Relaxed structures from a DFT study of ZrCp(NMe2)3 adsorbed on bare NiSi(010), in the setting Pnma, whose b is the shortest axis

They can include metastable forms and reference structures, such as a clean host or a free molecule. Learned potentials proposed many of the starting structures, and made any amorphous part.

A slab (C11H23N3Ni80Si80Zr), relaxed in r2SCAN+rVV10 with the first 64 atoms held:
198
Lattice="15.057 0 0 -1.2938 15.0013 0 0 0 31" pbc="T T F"
Si 0.959 0.353 5
Si 8.488 0.353 5
Si 4.033 0.986 5
Si 11.562 0.986 5
Ni 6.283 1.199 5
Ni 13.811 1.199 5
Ni 0.978 2.612 5
Ni 8.506 2.612 5
Si 4.4 4.103 5
Si 11.929 4.103 5
Si -0.054 4.736 5
Si 7.474 4.736 5
Ni 2.195 4.949 5
Ni 9.724 4.949 5
Ni 4.419 6.363 5
Ni 11.947 6.363 5
Si 0.312 7.853 5
Si 7.841 7.853 5
Si 3.386 8.487 5
Si 10.915 8.487 5
Ni 5.636 8.699 5
Ni 13.165 8.699 5
Ni 0.331 10.113 5
Ni 7.859 10.113 5
Si 3.753 11.604 5
Si 11.282 11.604 5
Si -0.701 12.237 5
Si 6.827 12.237 5
Ni 1.548 12.45 5
Ni 9.077 12.45 5
Ni 3.772 13.863 5
Ni 11.3 13.863 5
Ni 2.463 1.138 6.674
Ni 9.991 1.138 6.674
Ni 4.686 2.551 6.674
Ni 12.215 2.551 6.674
Si 6.936 2.764 6.674
Si 14.464 2.764 6.674
Si 2.482 3.398 6.674
Si 10.01 3.398 6.674
Ni 5.904 4.888 6.674
Ni 13.432 4.888 6.674
Ni 0.599 6.302 6.674
Ni 8.127 6.302 6.674
Si 2.848 6.515 6.674
Si 10.377 6.515 6.674
Si 5.922 7.148 6.674
Si 13.451 7.148 6.674
Ni 1.816 8.639 6.674
Ni 9.344 8.639 6.674
Ni 4.04 10.052 6.674
Ni 11.568 10.052 6.674
Si 6.289 10.265 6.674
Si 13.818 10.265 6.674
Si 1.835 10.898 6.674
Si 9.363 10.898 6.674
Ni 5.257 12.389 6.674
Ni 12.785 12.389 6.674
Ni -0.048 13.802 6.674
Ni 7.48 13.802 6.674
Si 2.201 14.015 6.674
Si 9.73 14.015 6.674
Si 5.275 14.649 6.674
Si 12.804 14.649 6.674
Si 8.367 0.471 8.186
Si 11.679 0.874 8.191
Si 11.792 4.221 8.181
Si 0.072 4.622 8.178
Si 0.186 8.002 8.185
Si 3.526 8.358 8.17
Si 3.602 11.741 8.188
Si 6.977 12.11 8.17
Ni 11.893 6.455 8.346
Ni 5.745 8.643 8.344
Si 1.02 0.327 8.375
Si 3.942 1.051 8.422
Ni 13.889 1.17 8.356
Ni 6.214 1.268 8.382
Ni 1.061 2.572 8.361
Ni 8.453 2.703 8.35
Si 4.485 4.036 8.419
Si 7.404 4.815 8.421
Ni 2.298 4.9 8.363
Ni 9.657 5.034 8.369
Ni 4.51 6.3 8.372
Si 7.934 7.786 8.422
Si 10.865 8.579 8.423
Ni 13.116 8.807 8.405
Ni 7.968 10.051 8.368
Ni 0.288 10.242 8.388
Si 11.396 11.546 8.435
Si -0.777 12.314 8.415
Ni 9.193 12.399 8.357
Ni 1.488 12.543 8.393
Ni 11.384 13.815 8.364
Ni 3.691 13.968 8.433
Ni 10.002 1.133 9.627
Ni 12.187 2.574 9.607
Ni 13.437 4.876 9.599
Ni 0.598 6.319 9.574
Ni 1.854 8.653 9.582
Ni 4.041 10.06 9.56
Ni 5.289 12.354 9.578
Ni 7.49 13.805 9.604
Si 14.412 2.843 9.887
Si 10.079 3.371 9.912
Si 2.806 6.611 9.898
Si 13.536 7.097 9.877
Si 6.269 10.316 9.881
Si 9.701 14.094 9.902
Si 5.384 14.582 9.889
Si 1.939 10.911 10.016
Ni -0.149 13.898 10.112
Ni 2.483 1.111 10.245
Ni 4.666 2.605 10.233
Si 6.971 2.705 10.164
Si 2.391 3.382 10.169
Ni 5.977 4.875 10.249
Ni 8.127 6.364 10.245
Si 10.415 6.425 10.164
Si 5.856 7.161 10.162
Ni 9.435 8.633 10.24
Si 9.314 10.919 10.171
Si 12.73 14.719 10.181
Ni 11.605 10.14 10.275
Si 13.938 10.331 10.255
Ni 12.854 12.417 10.252
Si 2.013 13.492 10.488
Si 4.408 0.573 11.324
Ni 4.125 13.518 11.443
Ni 13.509 1.558 11.49
Ni 8.851 2.34 11.515
Ni 1.88 5.257 11.464
Ni 12.313 6.089 11.5
Si 0.535 7.487 11.536
Ni 13.497 8.529 11.516
Ni 5.348 9.011 11.489
Ni 0.737 9.78 11.534
Si 4.239 11.177 11.529
Si 6.514 12.468 11.542
Ni 8.798 12.773 11.505
Si 8.717 0.023 11.56
Ni 6.581 0.992 11.557
Si 11.209 1.212 11.582
Ni 0.728 2.881 11.582
Si 12.184 3.759 11.587
Si 4.082 4.466 11.586
Si 7.855 4.464 11.637
Ni 10.063 4.747 11.614
Si -0.418 4.924 11.565
Ni 4.18 6.689 11.596
Si 7.55 8.196 11.61
Si 11.314 8.212 11.584
Si 3.02 8.749 11.561
Ni 7.642 10.416 11.588
Si 10.995 11.973 11.625
Ni 11.074 14.19 11.598
Si 0.716 0.59 11.709
Si -0.197 12.175 11.763
Ni 2.125 11.864 12.121
H 13.168 10.389 13.277
H 12.814 13.985 13.313
N -0.376 14.967 13.432
H 2.428 1.439 13.578
H 3.965 13.385 13.875
C 13.354 14.65 13.995
H 0.468 9.386 14.068
H 2.442 14.233 14.122
H 14.032 0.545 14.157
C 1.574 1.087 14.161
C 13.664 10.587 14.216
N 2.29 12.109 14.184
H 0.884 1.932 14.299
H 4.09 11.002 14.334
C 3.023 13.363 14.442
H 2.614 10.043 14.492
Zr 0.202 12.57 14.516
C -0.16 10.051 14.645
C 3.071 11 14.738
H 13.425 14.149 14.972
H 1.941 0.743 15.126
H 12.222 11.937 15.24
C 13.154 11.39 15.264
H 3.26 13.471 15.505
H 3.152 11.089 15.831
C 0.086 10.51 15.963
N 0.412 13.838 16.247
C 14.056 11.323 16.349
H 0.21 0.346 16.396
H 0.938 10.256 16.574
H 1.915 12.426 16.753
C -0.432 14.735 17.015
C 1.315 13.217 17.203
H 13.939 11.822 17.299
H 1.472 0.426 17.613
H 2.014 13.957 17.622
H -1.069 14.185 17.73
H 0.777 12.768 18.056

The free adsorbate (C11H23N3Zr), relaxed in r2SCAN+rVV10:
38
C11H23N3Zr
Zr 0.006 0.056 0.26
C -1.357 0.265 2.453
C -0.784 1.541 2.226
C 0.617 1.421 2.347
C 0.913 0.067 2.629
C -0.31 -0.645 2.703
H -2.41 0.026 2.424
H -1.321 2.45 1.999
H 1.336 2.215 2.221
H 1.897 -0.355 2.773
H -0.414 -1.701 2.9
C -1.772 -0.024 -2.066
N -1.754 0.513 -0.712
C -3.007 1.159 -0.412
H -2.576 -0.763 -2.199
H -1.929 0.771 -2.809
H -0.826 -0.52 -2.305
H -3.855 0.461 -0.5
H -3.206 1.988 -1.107
H -3.008 1.566 0.598
C 1.607 -2.456 -0.854
N 0.409 -1.909 -0.262
C -0.529 -2.948 0.097
H 2.139 -3.133 -0.165
H 1.378 -3.041 -1.759
H 2.294 -1.658 -1.14
H -0.818 -3.55 -0.778
H -0.119 -3.644 0.847
H -1.448 -2.52 0.511
C 1.266 2.03 -1.852
N 1.459 1.096 -0.765
C 2.83 1.097 -0.307
H 0.225 2.03 -2.178
H 1.896 1.775 -2.717
H 1.526 3.059 -1.556
H 2.971 0.393 0.519
H 3.522 0.796 -1.108
H 3.15 2.092 0.042

A slab (C11H23N3Ni80Si80Zr), relaxed in rev-vdW-DF2 with the first 64 atoms held:
198
Lattice="15.1925 0 0 -1.3054 15.1363 0 0 0 31.279" pbc="T T F"
Si 0.968 0.356 5.045
Si 8.564 0.356 5.045
Si 4.069 0.995 5.045
Si 11.666 0.995 5.045
Ni 6.34 1.21 5.045
Ni 13.935 1.21 5.045
Ni 0.987 2.635 5.045
Ni 8.583 2.635 5.045
Si 4.44 4.14 5.045
Si 12.036 4.14 5.045
Si -0.054 4.779 5.045
Si 7.541 4.779 5.045
Ni 2.215 4.993 5.045
Ni 9.812 4.993 5.045
Ni 4.459 6.42 5.045
Ni 12.055 6.42 5.045
Si 0.315 7.924 5.045
Si 7.912 7.924 5.045
Si 3.417 8.563 5.045
Si 11.013 8.563 5.045
Ni 5.687 8.777 5.045
Ni 13.284 8.777 5.045
Ni 0.334 10.204 5.045
Ni 7.93 10.204 5.045
Si 3.787 11.708 5.045
Si 11.383 11.708 5.045
Si -0.707 12.347 5.045
Si 6.888 12.347 5.045
Ni 1.562 12.562 5.045
Ni 9.159 12.562 5.045
Ni 3.806 13.988 5.045
Ni 11.402 13.988 5.045
Ni 2.485 1.148 6.734
Ni 10.081 1.148 6.734
Ni 4.728 2.574 6.734
Ni 12.325 2.574 6.734
Si 6.998 2.789 6.734
Si 14.594 2.789 6.734
Si 2.504 3.429 6.734
Si 10.1 3.429 6.734
Ni 5.957 4.932 6.734
Ni 13.553 4.932 6.734
Ni 0.604 6.359 6.734
Ni 8.2 6.359 6.734
Si 2.874 6.574 6.734
Si 10.47 6.574 6.734
Si 5.975 7.212 6.734
Si 13.572 7.212 6.734
Ni 1.832 8.717 6.734
Ni 9.428 8.717 6.734
Ni 4.076 10.143 6.734
Ni 11.672 10.143 6.734
Si 6.346 10.357 6.734
Si 13.942 10.357 6.734
Si 1.851 10.996 6.734
Si 9.447 10.996 6.734
Ni 5.304 12.5 6.734
Ni 12.9 12.5 6.734
Ni -0.048 13.926 6.734
Ni 7.547 13.926 6.734
Si 2.221 14.141 6.734
Si 9.818 14.141 6.734
Si 5.323 14.781 6.734
Si 12.919 14.781 6.734
Si 7.032 12.233 8.249
Si 8.458 0.485 8.258
Si 11.791 0.91 8.272
Si 11.929 4.25 8.272
Si 0.066 4.671 8.271
Si 0.212 8.071 8.271
Si 3.532 8.461 8.267
Si 3.655 11.833 8.264
Ni 14.031 1.165 8.424
Ni 6.28 1.29 8.448
Ni 1.066 2.578 8.437
Ni 8.534 2.738 8.415
Ni 2.308 4.946 8.426
Ni 9.762 5.074 8.435
Ni 4.54 6.38 8.444
Ni 12.004 6.506 8.418
Ni 5.781 8.728 8.411
Ni 8.022 10.144 8.414
Ni 9.272 12.511 8.441
Ni 11.489 13.951 8.449
Si 1.065 0.282 8.523
Si 4.004 1.075 8.483
Si 4.532 4.101 8.483
Si 7.489 4.878 8.492
Si 8.011 7.866 8.49
Si 10.967 8.651 8.488
Ni 13.24 8.871 8.46
Ni 0.285 10.339 8.481
Si 11.498 11.667 8.482
Si -0.767 12.462 8.501
Ni 1.504 12.646 8.469
Ni 3.724 14.082 8.481
Ni 10.096 1.155 9.723
Ni 12.308 2.601 9.74
Ni 13.572 4.913 9.73
Ni 0.594 6.38 9.698
Ni 1.85 8.75 9.738
Ni 4.063 10.162 9.686
Ni 5.341 12.464 9.684
Ni 7.544 13.94 9.691
Si 14.554 2.843 9.995
Si 10.157 3.408 9.995
Si 2.824 6.645 9.979
Si 13.633 7.158 9.971
Si 6.32 10.39 9.967
Si 9.767 14.236 9.971
Si 5.423 14.727 9.953
Si 1.926 11.035 10.124
Si 7.049 2.75 10.238
Si 10.51 6.485 10.25
Si 5.927 7.254 10.239
Si 9.317 10.97 10.237
Ni 2.537 1.125 10.307
Ni 4.726 2.655 10.298
Si 2.411 3.438 10.252
Ni 6.037 4.941 10.325
Ni 8.198 6.429 10.328
Ni 9.504 8.693 10.311
Ni 11.687 10.207 10.295
Si 14.024 10.348 10.313
Ni 12.986 12.51 10.333
Si 12.83 14.839 10.266
Si 2.163 13.862 10.378
Ni -0.119 14.005 10.439
Si 4.48 0.697 11.516
Si 11.032 12.106 11.536
Ni 4.16 13.693 11.522
Ni 6.674 1.021 11.645
Ni 13.625 1.552 11.645
Ni 8.928 2.379 11.629
Ni 1.933 5.31 11.603
Ni 12.405 6.156 11.628
Si 0.532 7.619 11.638
Ni 13.592 8.594 11.643
Si 3.109 8.717 11.64
Ni 5.405 9.105 11.622
Si 4.128 11.328 11.64
Ni 8.845 12.883 11.579
Si 8.793 0.03 11.676
Si 11.298 1.233 11.716
Ni 0.75 2.963 11.716
Si 12.253 3.819 11.719
Si 4.154 4.471 11.716
Ni 10.126 4.802 11.712
Si -0.397 5 11.704
Ni 4.266 6.698 11.661
Si 11.374 8.299 11.718
Ni 0.72 9.961 11.749
Ni 7.687 10.485 11.717
Si 6.55 12.523 11.668
Ni 11.149 14.331 11.695
Si 0.669 0.739 11.768
Si 7.899 4.533 11.767
Si 7.637 8.242 11.778
Si -0.343 12.114 11.939
Ni 2.005 12.229 12.163
H 12.164 11.1 13.396
H 12.479 13.511 13.438
H 13.559 10.016 13.565
H 2.398 14.927 13.595
N 14.041 12.087 13.694
C 13.118 10.956 13.938
H 4.372 13.51 13.998
H -1.165 14.209 13.953
N 2.345 12.872 14.13
C 13.365 13.343 14.084
H 0.798 14.342 14.062
H 2.951 8.355 14.295
C 1.868 14.252 14.297
H 0.576 7.459 14.437
H 4.167 11.809 14.454
C 3.743 12.814 14.585
N 1.188 9.46 14.709
H 3.23 10.039 14.739
Zr 0.81 11.486 14.746
H -0.717 8.564 14.942
C 2.587 9.167 14.955
H 12.885 10.861 15.009
C 0.35 8.336 15.074
H 13.023 13.297 15.126
H 2.056 14.633 15.316
H 3.822 13.103 15.649
H 2.761 8.853 16.005
H 0.522 8.03 16.127
H -0.227 14.062 16.474
H 13.376 11.892 16.728
C 0.1 13.05 16.696
C -0.734 11.904 16.816
C 1.423 12.64 16.971
H 2.297 13.283 17.004
C 0.072 10.798 17.162
C 1.413 11.248 17.241
H -0.275 9.782 17.328
H 2.281 10.639 17.484

A slab (C11H23N3Ni80Si80Zr), relaxed in vdW-DF2 with the first 64 atoms held:
198
Lattice="15.6532 0 0 -1.345 15.5953 0 0 0 32.2276" pbc="T T F"
Si 0.997 0.367 5.198
Si 8.824 0.367 5.198
Si 4.193 1.025 5.198
Si 12.02 1.025 5.198
Ni 6.532 1.247 5.198
Ni 14.358 1.247 5.198
Ni 1.017 2.715 5.198
Ni 8.843 2.715 5.198
Si 4.574 4.266 5.198
Si 12.401 4.266 5.198
Si -0.056 4.923 5.198
Si 7.77 4.923 5.198
Ni 2.282 5.145 5.198
Ni 10.109 5.145 5.198
Ni 4.594 6.615 5.198
Ni 12.42 6.615 5.198
Si 0.324 8.164 5.198
Si 8.151 8.164 5.198
Si 3.52 8.823 5.198
Si 11.347 8.823 5.198
Ni 5.859 9.043 5.198
Ni 13.686 9.043 5.198
Ni 0.344 10.514 5.198
Ni 8.17 10.514 5.198
Si 3.902 12.063 5.198
Si 11.729 12.063 5.198
Si -0.729 12.722 5.198
Si 7.097 12.722 5.198
Ni 1.609 12.943 5.198
Ni 9.436 12.943 5.198
Ni 3.921 14.412 5.198
Ni 11.748 14.412 5.198
Ni 2.56 1.183 6.938
Ni 10.387 1.183 6.938
Ni 4.872 2.652 6.938
Ni 12.699 2.652 6.938
Si 7.211 2.873 6.938
Si 15.037 2.873 6.938
Si 2.58 3.533 6.938
Si 10.406 3.533 6.938
Ni 6.138 5.082 6.938
Ni 13.964 5.082 6.938
Ni 0.623 6.552 6.938
Ni 8.449 6.552 6.938
Si 2.961 6.773 6.938
Si 10.788 6.773 6.938
Si 6.157 7.431 6.938
Si 13.984 7.431 6.938
Ni 1.888 8.981 6.938
Ni 9.714 8.981 6.938
Ni 4.2 10.45 6.938
Ni 12.026 10.45 6.938
Si 6.538 10.672 6.938
Si 14.365 10.672 6.938
Si 1.908 11.33 6.938
Si 9.734 11.33 6.938
Ni 5.465 12.88 6.938
Ni 13.291 12.88 6.938
Ni -0.05 14.349 6.938
Ni 7.776 14.349 6.938
Si 2.288 14.57 6.938
Si 10.115 14.57 6.938
Si 5.484 15.229 6.938
Si 13.311 15.229 6.938
Si 8.82 0.417 8.631
Si 4.225 1.037 8.646
Si 12.068 1.046 8.639
Si 4.587 4.307 8.64
Si 12.404 4.317 8.63
Si -0.015 4.921 8.634
Si 7.81 4.942 8.644
Si 0.328 8.223 8.633
Si 8.166 8.196 8.644
Si 3.569 8.825 8.63
Si 11.381 8.835 8.643
Ni 8.155 10.522 8.641
Si 3.9 12.109 8.63
Si 7.155 12.726 8.618
Si 1.021 0.362 8.7
Ni 6.544 1.233 8.653
Ni 14.39 1.205 8.674
Ni 0.992 2.713 8.662
Ni 8.817 2.743 8.656
Ni 2.303 5.116 8.654
Ni 10.126 5.13 8.657
Ni 4.576 6.629 8.659
Ni 12.392 6.638 8.66
Ni 5.888 9.014 8.662
Ni 13.699 9.028 8.656
Ni 0.303 10.552 8.708
Si 11.771 12.12 8.651
Si -0.717 12.773 8.716
Ni 1.612 12.918 8.685
Ni 9.466 12.919 8.666
Ni 3.883 14.436 8.662
Ni 11.725 14.436 8.676
Ni 10.427 1.197 10.334
Ni 0.609 6.603 10.328
Ni 4.207 10.495 10.338
Ni 5.531 12.872 10.311
Ni 2.616 1.168 10.398
Ni 4.862 2.717 10.371
Ni 12.675 2.728 10.35
Si 7.173 2.893 10.388
Si 14.988 2.91 10.367
Si 2.598 3.489 10.387
Si 10.418 3.503 10.38
Ni 6.206 5.067 10.383
Ni 14.019 5.072 10.362
Ni 8.437 6.607 10.389
Si 2.912 6.773 10.369
Si 10.743 6.782 10.4
Si 6.189 7.381 10.389
Si 14.007 7.375 10.365
Ni 1.951 8.963 10.36
Ni 9.77 8.958 10.381
Ni 11.998 10.509 10.366
Si 6.506 10.692 10.366
Si 14.302 10.683 10.415
Si 1.974 11.288 10.386
Si 9.697 11.259 10.382
Ni 7.742 14.408 10.355
Si 2.222 14.561 10.408
Si 10.032 14.624 10.359
Si 5.518 15.192 10.356
Si 13.332 15.189 10.425
Ni 13.4 12.86 10.582
Ni -0.088 14.399 10.581
Ni 6.598 1.239 11.902
Ni 14.355 1.299 11.895
Ni 8.848 2.744 11.919
Ni 0.993 2.821 11.918
Ni 10.147 5.138 11.928
Ni 2.311 5.152 11.913
Ni 4.595 6.633 11.896
Ni 12.431 6.637 11.912
Ni 13.73 9.011 11.896
Ni 5.902 9.052 11.901
Ni 0.377 10.526 11.859
Ni 8.134 10.552 11.94
Si 11.532 12.227 11.89
Ni 9.383 12.968 11.87
Ni 3.948 14.435 11.866
Ni 11.686 14.503 11.882
Si 4.337 0.967 12.014
Si 0.266 8.229 12.049
Si 3.642 8.735 11.986
Si 3.929 12.135 12.047
Ni 1.729 12.904 11.973
Si 8.782 0.443 12.072
Si 0.912 0.57 12.079
Si 12.065 1.013 12.062
Si 4.496 4.348 12.071
Si 12.331 4.343 12.064
Si 0.019 4.924 12.078
Si 7.87 4.855 12.078
Si 8.085 8.254 12.084
Si 11.452 8.745 12.059
Si 7.112 12.648 12.085
Si -0.519 12.613 12.348
H 12.88 14.065 13.882
H 12.689 11.586 14.069
H 14.148 10.604 14.278
N 14.52 12.716 14.264
H 14.363 14.847 14.433
H 3.583 0.178 14.547
H 2.71 9.393 14.527
C 13.65 11.522 14.589
C 13.734 13.966 14.563
H 3.181 11.061 14.805
H 4.188 14.17 14.808
H 0.627 8.541 15.264
C 2.68 10.208 15.261
H 0.684 15.351 15.251
N 2.182 13.839 15.423
C 1.765 15.255 15.389
N 1.28 10.527 15.609
H 13.345 13.946 15.581
H 13.438 11.481 15.66
C 3.635 13.739 15.652
H 3.949 12.702 15.764
Zr 0.68 12.489 15.855
C 0.579 9.306 16.05
H 3.25 9.884 16.145
H 3.389 0.184 16.315
H -0.473 9.505 16.252
H 3.922 14.288 16.561
H 1.037 8.888 16.959
H 13.395 12.929 17.514
H -0.548 15.007 17.597
C 14.445 12.874 17.753
C -0.306 13.977 17.809
C -0.509 11.705 18.138
H -0.922 10.712 18.212
C 0.957 13.483 18.233
C 0.838 12.073 18.417
H 1.848 14.07 18.392
H 1.623 11.408 18.743
